Relaxed structures from a DFT study of In at the coincidence interface of Cu(111) with Ta-terminated WC-type TaN(0001)

They can include metastable forms and reference structures, such as a clean host or a free molecule. Learned potentials proposed many of the starting structures, and made any amorphous part.

A slab (Cu84InN27Ta36), relaxed in r2SCAN with the first 30 atoms held:
148
Lattice="7.5849 4.3791 0 -7.5849 4.3791 0 0 0 36.35" pbc="T T F"
N 2.486 1.462 13.709
N -0.051 2.927 13.709
N 5.006 2.927 13.709
N -2.579 4.377 13.709
N 2.478 4.377 13.709
N 7.534 4.377 13.709
N -0.042 5.842 13.709
N 5.014 5.842 13.709
N 2.478 7.306 13.709
Ta -0.865 1.463 15.178
Ta -3.431 2.9 15.178
Ta 1.625 2.899 15.178
Ta -5.961 4.404 15.178
Ta -0.904 4.404 15.178
Ta 4.153 4.404 15.178
Ta -3.393 5.842 15.178
Ta 1.663 5.842 15.178
Ta -0.903 7.279 15.178
Cu -1.906 1.466 17.493
Cu 0.795 1.462 17.453
Cu -5.442 3.501 17.493
Cu -0.385 3.501 17.493
Cu 4.671 3.501 17.493
Cu -2.908 3.8 17.493
Cu 2.148 3.8 17.493
Cu -4.435 5.845 17.493
Cu -1.733 5.841 17.453
Cu 0.622 5.845 17.493
Cu 3.323 5.841 17.453
Cu -0.38 8.179 17.493
In -4.266 4.39 4.083
Ta -0.895 1.455 6.499
Ta -3.406 2.9 6.493
Ta 1.636 2.925 6.498
Ta -5.974 4.382 6.495
Ta -0.888 4.382 6.498
Ta 4.175 4.382 6.499
Ta 1.636 5.84 6.498
Ta -3.406 5.865 6.495
Ta -0.895 7.309 6.499
N 2.477 1.469 7.966
N -0.047 2.924 7.967
N 5.012 2.928 7.971
N -2.57 4.382 7.965
N 2.479 4.382 7.967
N 7.53 4.382 7.971
N -0.047 5.841 7.967
N 5.012 5.836 7.97
N 2.477 7.296 7.965
Ta -0.891 1.463 9.389
Ta -3.42 2.924 9.385
Ta 1.637 2.923 9.388
Ta -5.946 4.382 9.385
Ta -0.89 4.382 9.387
Ta 4.166 4.382 9.389
Ta -3.42 5.84 9.385
Ta 1.637 5.841 9.387
Ta -0.89 7.301 9.389
N 2.481 1.462 10.836
N -0.048 2.923 10.837
N 5.008 2.922 10.836
N -2.577 4.382 10.836
N 2.48 4.382 10.837
N 7.537 4.382 10.836
N -0.047 5.841 10.837
N 5.009 5.842 10.836
N 2.481 7.302 10.836
Ta -0.891 1.462 12.284
Ta -3.419 2.922 12.284
Ta 1.638 2.922 12.284
Ta -5.947 4.381 12.284
Ta -0.89 4.381 12.284
Ta 4.166 4.381 12.284
Ta -3.419 5.841 12.284
Ta 1.638 5.841 12.284
Ta -0.89 7.301 12.285
Cu -0.482 0.77 19.571
Cu -4.22 2.916 19.571
Cu -1.732 2.923 19.564
Cu 0.836 2.916 19.571
Cu 3.325 2.923 19.564
Cu -5.549 5.081 19.571
Cu -3.01 5.15 19.571
Cu -0.492 5.081 19.571
Cu 2.046 5.15 19.571
Cu 4.565 5.081 19.571
Cu -1.692 7.296 19.571
Cu 0.797 7.302 19.564
Cu -2.991 2.186 21.637
Cu -0.464 2.2 21.637
Cu 2.066 2.186 21.637
Cu -6.796 4.38 21.637
Cu -4.26 4.383 21.633
Cu -1.74 4.38 21.637
Cu 0.796 4.383 21.633
Cu 3.317 4.38 21.637
Cu 5.853 4.383 21.633
Cu -2.992 6.579 21.637
Cu -0.463 6.566 21.637
Cu 2.065 6.579 21.637
Cu -1.729 1.463 23.701
Cu 0.797 1.463 23.7
Cu -5.523 3.654 23.702
Cu -2.996 3.652 23.702
Cu -0.467 3.654 23.702
Cu 2.06 3.652 23.702
Cu 4.59 3.654 23.702
Cu -4.258 5.842 23.701
Cu -1.731 5.842 23.7
Cu 0.799 5.842 23.701
Cu 3.326 5.842 23.7
Cu -0.468 8.031 23.702
Cu -0.465 0.734 25.766
Cu -4.258 2.924 25.767
Cu -1.729 2.923 25.766
Cu 0.799 2.924 25.767
Cu 3.327 2.924 25.766
Cu -5.522 5.114 25.767
Cu -2.993 5.113 25.766
Cu -0.465 5.114 25.767
Cu 2.063 5.113 25.766
Cu 4.591 5.114 25.767
Cu -1.729 7.303 25.767
Cu 0.799 7.303 25.766
Cu -2.99 2.196 27.826
Cu -0.461 2.196 27.826
Cu 2.066 2.196 27.826
Cu -6.782 4.385 27.825
Cu -4.254 4.386 27.825
Cu -1.726 4.385 27.825
Cu 0.802 4.386 27.825
Cu 3.331 4.385 27.825
Cu 5.859 4.386 27.825
Cu -2.99 6.575 27.826
Cu -0.462 6.575 27.826
Cu 2.067 6.575 27.826
Cu -1.726 1.466 29.867
Cu 0.802 1.465 29.867
Cu -5.519 3.655 29.866
Cu -2.991 3.655 29.866
Cu -0.462 3.655 29.866
Cu 2.066 3.655 29.866
Cu 4.594 3.655 29.866
Cu -4.255 5.845 29.867
Cu -1.726 5.845 29.867
Cu 0.802 5.845 29.867
Cu 3.33 5.845 29.867
Cu -0.463 8.034 29.866

A slab (Cu83InN27Ta36), relaxed in r2SCAN with the first 30 atoms held:
147
Lattice="7.5849 4.3791 0 -7.5849 4.3791 0 0 0 36.35" pbc="T T F"
N 2.486 1.462 13.709
N -0.051 2.927 13.709
N 5.006 2.927 13.709
N -2.579 4.377 13.709
N 2.478 4.377 13.709
N 7.534 4.377 13.709
N -0.042 5.842 13.709
N 5.014 5.842 13.709
N 2.478 7.306 13.709
Ta -0.865 1.463 15.178
Ta -3.431 2.9 15.178
Ta 1.625 2.899 15.178
Ta -5.961 4.404 15.178
Ta -0.904 4.404 15.178
Ta 4.153 4.404 15.178
Ta -3.393 5.842 15.178
Ta 1.663 5.842 15.178
Ta -0.903 7.279 15.178
Cu -1.906 1.466 17.493
Cu 0.795 1.462 17.453
Cu -5.442 3.501 17.493
Cu -0.385 3.501 17.493
Cu 4.671 3.501 17.493
Cu -2.908 3.8 17.493
Cu 2.148 3.8 17.493
Cu -4.435 5.845 17.493
Cu -1.733 5.841 17.453
Cu 0.622 5.845 17.493
Cu 3.323 5.841 17.453
Cu -0.38 8.179 17.493
Ta -0.891 1.462 6.5
Ta -3.419 2.922 6.5
Ta 1.638 2.922 6.5
Ta -5.947 4.382 6.5
Ta -0.891 4.382 6.5
Ta 4.166 4.382 6.5
Ta -3.419 5.841 6.5
Ta 1.638 5.841 6.5
Ta -0.89 7.301 6.5
N 2.48 1.462 7.971
N -0.048 2.922 7.971
N 5.009 2.922 7.971
N -2.576 4.382 7.971
N 2.48 4.382 7.971
N 7.537 4.382 7.971
N -0.048 5.841 7.971
N 5.009 5.841 7.971
N 2.48 7.301 7.971
Ta -0.891 1.462 9.386
Ta -3.419 2.922 9.386
Ta 1.638 2.922 9.386
Ta -5.947 4.382 9.386
Ta -0.89 4.382 9.386
Ta 4.166 4.382 9.386
Ta -3.419 5.841 9.386
Ta 1.638 5.841 9.386
Ta -0.89 7.301 9.386
N 2.481 1.462 10.837
N -0.048 2.922 10.837
N 5.009 2.922 10.837
N -2.576 4.381 10.837
N 2.48 4.381 10.837
N 7.537 4.381 10.837
N -0.048 5.841 10.837
N 5.009 5.841 10.837
N 2.48 7.301 10.837
Ta -0.891 1.462 12.284
Ta -3.419 2.922 12.284
Ta 1.638 2.922 12.284
Ta -5.947 4.381 12.284
Ta -0.89 4.381 12.284
Ta 4.166 4.381 12.284
Ta -3.419 5.841 12.284
Ta 1.638 5.841 12.284
Ta -0.89 7.301 12.284
Cu -0.481 0.772 19.569
Cu -4.22 2.916 19.572
Cu -1.732 2.925 19.565
Cu 0.837 2.918 19.569
Cu 3.326 2.924 19.561
Cu -5.548 5.081 19.569
Cu -0.493 5.082 19.573
Cu 4.566 5.083 19.572
Cu -3.011 5.151 19.569
Cu 2.047 5.15 19.57
Cu -1.69 7.298 19.572
Cu 0.797 7.301 19.565
Cu -2.989 2.188 21.642
Cu -0.462 2.204 21.633
Cu 2.068 2.188 21.628
Cu -6.793 4.381 21.634
Cu -4.259 4.384 21.629
Cu -1.743 4.385 21.638
Cu 0.797 4.385 21.629
Cu 3.32 4.382 21.634
Cu 5.86 4.388 21.633
Cu -2.99 6.583 21.633
Cu -0.461 6.568 21.642
Cu 2.066 6.575 21.637
Cu -1.721 1.472 23.707
Cu 0.801 1.466 23.691
Cu -5.52 3.642 23.693
Cu -3 3.657 23.708
Cu -0.476 3.665 23.693
Cu 2.063 3.656 23.692
Cu 4.606 3.665 23.693
Cu -4.254 5.845 23.691
Cu 0.801 5.838 23.707
Cu 3.331 5.838 23.706
Cu -1.733 5.851 23.706
Cu -0.457 8.036 23.708
Cu 0.763 2.946 25.729
Cu 3.363 2.946 25.725
Cu -5.522 5.073 25.728
Cu -0.461 0.738 25.781
Cu -4.258 2.909 25.777
Cu -1.743 2.934 25.776
Cu -2.998 5.117 25.781
Cu -0.48 5.123 25.776
Cu 2.063 5.109 25.781
Cu 4.606 5.122 25.776
Cu -1.716 7.313 25.776
Cu 0.8 7.288 25.776
Cu -2.988 2.199 27.856
Cu -0.531 2.196 27.862
In 2.068 2.198 27.91
Cu -6.818 4.327 27.861
Cu -4.214 4.329 27.86
Cu -1.72 4.386 27.856
Cu 5.857 4.386 27.855
Cu 0.772 4.451 27.86
Cu 3.365 4.452 27.861
Cu -2.917 6.574 27.862
Cu -0.46 6.577 27.856
Cu 2.069 6.582 27.856
Cu -1.739 1.457 29.919
Cu -5.514 3.673 29.917
Cu -2.968 3.651 29.919
Cu -0.446 3.652 29.917
Cu 4.586 3.652 29.916
Cu -1.706 5.836 29.92
Cu 0.808 5.869 29.919
Cu 3.332 5.868 29.92
Cu -0.478 8.03 29.918
Cu 0.759 1.442 30.05
Cu 2.069 3.714 30.047
Cu -4.204 5.821 30.048

A slab (Cu83InN27Ta36), relaxed in r2SCAN with the first 30 atoms held:
147
Lattice="7.5849 4.3791 0 -7.5849 4.3791 0 0 0 36.35" pbc="T T F"
N 2.486 1.462 13.709
N -0.051 2.927 13.709
N 5.006 2.927 13.709
N -2.579 4.377 13.709
N 2.478 4.377 13.709
N 7.534 4.377 13.709
N -0.042 5.842 13.709
N 5.014 5.842 13.709
N 2.478 7.306 13.709
Ta -0.865 1.463 15.178
Ta -3.431 2.9 15.178
Ta 1.625 2.899 15.178
Ta -5.961 4.404 15.178
Ta -0.904 4.404 15.178
Ta 4.153 4.404 15.178
Ta -3.393 5.842 15.178
Ta 1.663 5.842 15.178
Ta -0.903 7.279 15.178
Cu -1.906 1.466 17.493
Cu 0.795 1.462 17.453
Cu -5.442 3.501 17.493
Cu -0.385 3.501 17.493
Cu 4.671 3.501 17.493
Cu -2.908 3.8 17.493
Cu 2.148 3.8 17.493
Cu -4.435 5.845 17.493
Cu -1.733 5.841 17.453
Cu 0.622 5.845 17.493
Cu 3.323 5.841 17.453
Cu -0.38 8.179 17.493
Ta -0.891 1.462 6.5
Ta -3.419 2.922 6.5
Ta 1.638 2.922 6.5
Ta -5.947 4.382 6.5
Ta -0.89 4.381 6.5
Ta 4.166 4.382 6.5
Ta -3.419 5.841 6.5
Ta 1.638 5.841 6.5
Ta -0.89 7.301 6.5
N 2.481 1.462 7.971
N -0.048 2.922 7.971
N 5.009 2.922 7.971
N -2.576 4.382 7.971
N 2.481 4.382 7.971
N 7.537 4.382 7.971
N -0.048 5.841 7.971
N 5.009 5.842 7.971
N 2.48 7.301 7.971
Ta -0.891 1.462 9.386
Ta -3.419 2.922 9.386
Ta 1.638 2.922 9.386
Ta -5.947 4.382 9.386
Ta -0.89 4.382 9.386
Ta 4.166 4.382 9.386
Ta -3.419 5.841 9.386
Ta 1.638 5.841 9.386
Ta -0.89 7.301 9.386
N 2.481 1.462 10.837
N -0.048 2.922 10.837
N 5.009 2.922 10.837
N -2.576 4.381 10.837
N 2.48 4.381 10.837
N 7.537 4.381 10.837
N -0.047 5.841 10.837
N 5.009 5.841 10.837
N 2.481 7.301 10.837
Ta -0.891 1.462 12.284
Ta -3.418 2.922 12.284
Ta 1.638 2.922 12.284
Ta -5.947 4.381 12.284
Ta -0.89 4.381 12.284
Ta 4.166 4.381 12.284
Ta -3.419 5.841 12.284
Ta 1.638 5.841 12.284
Ta -0.89 7.301 12.284
Cu -0.481 0.771 19.571
Cu -4.219 2.917 19.57
Cu -1.73 2.924 19.564
Cu 0.837 2.917 19.572
Cu 3.326 2.924 19.564
Cu -5.548 5.081 19.572
Cu -0.492 5.082 19.572
Cu 4.566 5.082 19.573
Cu -3.01 5.151 19.57
Cu 2.048 5.151 19.572
Cu -1.691 7.298 19.57
Cu 0.797 7.303 19.563
Cu -2.99 2.189 21.637
Cu -0.463 2.201 21.636
Cu 2.067 2.187 21.637
Cu -6.796 4.381 21.638
Cu -4.258 4.384 21.633
Cu -1.74 4.382 21.637
Cu 0.797 4.385 21.633
Cu 3.318 4.382 21.638
Cu 5.855 4.384 21.633
Cu -2.99 6.58 21.636
Cu -0.462 6.568 21.637
Cu 2.066 6.581 21.636
Cu -1.727 1.465 23.7
Cu 0.799 1.465 23.699
Cu -5.521 3.656 23.702
Cu -2.994 3.653 23.704
Cu -0.465 3.656 23.701
Cu 2.063 3.654 23.702
Cu 4.592 3.656 23.701
Cu -4.255 5.843 23.701
Cu -1.728 5.844 23.7
Cu 0.801 5.845 23.701
Cu 3.328 5.844 23.7
Cu -0.466 8.034 23.704
Cu -0.464 0.736 25.768
Cu -4.258 2.925 25.768
Cu -1.728 2.924 25.768
Cu 0.8 2.925 25.767
Cu 3.327 2.924 25.765
Cu -5.522 5.114 25.765
Cu -2.993 5.115 25.767
Cu -0.465 5.114 25.765
Cu 2.064 5.114 25.765
Cu 4.592 5.115 25.766
Cu -1.729 7.303 25.768
Cu 0.8 7.303 25.767
Cu -2.989 2.195 27.823
Cu -0.452 2.202 27.827
Cu 2.069 2.206 27.834
Cu -6.778 4.389 27.823
Cu -4.254 4.389 27.824
Cu -1.721 4.389 27.824
Cu 0.812 4.384 27.833
Cu 3.325 4.383 27.833
Cu 5.858 4.389 27.822
Cu -2.995 6.581 27.826
Cu -0.46 6.575 27.825
Cu 2.069 6.568 27.827
Cu 0.784 1.432 29.879
Cu -1.724 1.468 29.862
Cu -5.515 3.658 29.862
Cu -2.988 3.659 29.861
Cu -0.501 3.658 29.878
Cu 4.639 3.658 29.877
Cu -4.231 5.812 29.877
Cu -1.723 5.847 29.864
Cu 0.784 5.883 29.877
Cu 3.354 5.883 29.878
Cu -0.459 8.037 29.861
In 2.069 3.658 30.532
